Relaxed point defects in Mg2CoNiIr2 (Cmcm)

Each is one defect in a periodic cell, named by the atoms that it adds and removes. Nearby atoms may have rearranged, and its site needn't be the most stable one. Unless it was free, the lattice is the bulk crystal's, which may come from another functional.

One Mg vacancy (Co8Ir16Mg15Ni8, net moment 0.3 μB), relaxed in r2SCAN:
47
Lattice="-2.5903 -4.2584 7.8905 2.5903 4.2584 7.8905 -5.2182 8.5396 0" pbc="T T T"
Co -0.014 0.016 0.013
Ir -1.353 0.673 1.988
Ni -2.588 2.829 1.98
Ir -3.958 4.966 1.973
Ni -5.224 7.069 1.982
Mg -0.001 2.813 3.195
Mg -2.605 7.089 3.43
Co -2.606 4.267 3.949
Co -5.227 8.522 3.961
Mg -2.594 1.466 4.466
Mg -5.215 5.713 4.482
Ir -1.35 -0.692 5.906
Ni -0.001 1.444 5.917
Ir -3.946 3.575 5.925
Ir -1.257 3.552 5.91
Ir 1.248 3.559 5.919
Ni -2.604 5.711 5.921
Ir -3.875 7.817 5.935
Ir -1.354 7.831 5.917
Mg -2.613 1.362 7.405
Mg -5.362 5.782 7.422
Mg 0.112 5.76 7.409
Mg -2.628 9.973 7.378
Co -5.189 0.012 7.895
Co -0.007 0.013 7.894
Co -2.601 4.267 7.883
Mg -5.196 2.836 8.409
Mg -0.01 2.82 8.401
Mg -2.61 7.067 8.403
Ir -3.865 0.74 9.874
Ir -1.348 0.744 9.87
Ni -2.609 2.853 9.854
Ir -6.47 4.94 9.883
Ir -3.963 4.999 9.858
Ir -1.272 4.987 9.857
Ni -5.238 7.098 9.874
Ir -3.882 9.219 9.874
Mg -0.007 2.819 11.309
Mg -2.612 7.086 11.326
Co -0.011 0.001 11.84
Co -2.604 4.28 11.832
Mg -2.617 1.433 12.356
Mg -5.241 5.728 12.354
Ni -0.007 1.452 13.783
Ir -1.257 3.562 13.782
Ni -2.613 5.718 13.824
Ir -3.872 7.836 13.826
